Relaxed point defects in HgCd3Te4 (I-42m)

Each is one defect in a periodic cell, named by the atoms that it adds and removes. Nearby atoms may have rearranged, and its site needn't be the most stable one. Unless it was free, the lattice is the bulk crystal's, which may come from another functional.

One interstitial He atom (Cd24HeHg8Te32), relaxed in r2SCAN with the lattice free:
65
Lattice="-13.1285 0.0008 0.0006 0.0008 -13.1285 -0.0006 -13.1284 -13.1272 13.1295" pbc="T T T"
Hg -6.552 -6.578 0.001
Te -8.203 -11.49 1.639
Te -1.638 -11.492 1.635
Te -11.464 -8.199 1.622
Te -4.909 -8.222 1.642
Te -8.202 -4.928 1.636
Te -1.64 -4.927 1.639
Te -11.478 -1.652 1.639
Te -4.931 -1.667 1.622
Cd -3.301 -13.164 3.249
Cd -13.095 -9.828 3.249
Cd -9.837 -13.138 3.276
Cd -6.553 -9.862 3.28
Cd -16.397 -6.577 3.281
Cd -9.832 -6.569 3.279
Cd -13.121 -3.292 3.276
Cd -6.561 -3.298 3.279
Te -14.754 -14.777 4.909
Te -8.191 -14.774 4.911
He -14.762 -11.496 4.918
Te -11.481 -11.503 4.909
Te -4.915 -11.497 4.916
Te -14.761 -8.214 4.917
Te -8.194 -8.213 4.911
Te -11.485 -4.939 4.912
Te -4.917 -4.936 4.911
Hg -9.832 -16.426 6.547
Cd -6.571 -6.559 6.546
Hg -16.399 -16.413 6.553
Cd -13.096 -13.162 6.586
Cd -6.553 -13.133 6.554
Hg -9.845 -9.859 6.553
Hg -16.459 -9.799 6.611
Cd -13.126 -6.576 6.554
Te -18.082 -21.304 8.237
Te -21.324 -18.061 8.207
Te -14.757 -18.063 8.2
Te -18.046 -14.772 8.202
Te -11.468 -14.79 8.218
Te -21.323 -11.5 8.201
Te -14.763 -11.495 8.199
Te -11.486 -8.212 8.202
Cd -9.842 -19.705 9.837
Cd -19.681 -16.415 9.837
Cd -13.125 -16.425 9.844
Cd -22.961 -13.132 9.845
Cd -16.396 -13.135 9.836
Cd -13.123 -9.862 9.836
Cd -16.392 -19.686 9.853
Cd -19.7 -9.866 9.854
Te -21.332 -21.342 11.481
Te -14.764 -21.349 11.474
Te -24.601 -18.055 11.476
Te -18.044 -18.053 11.481
Te -21.331 -14.785 11.476
Te -14.765 -14.782 11.476
Te -18.037 -11.493 11.475
Te -11.476 -11.493 11.476
Cd -22.966 -22.986 13.118
Cd -16.402 -22.984 13.122
Hg -13.132 -19.69 13.112
Cd -22.97 -16.415 13.125
Cd -16.4 -16.42 13.118
Hg -19.696 -13.126 13.113
Hg -13.126 -13.132 13.124
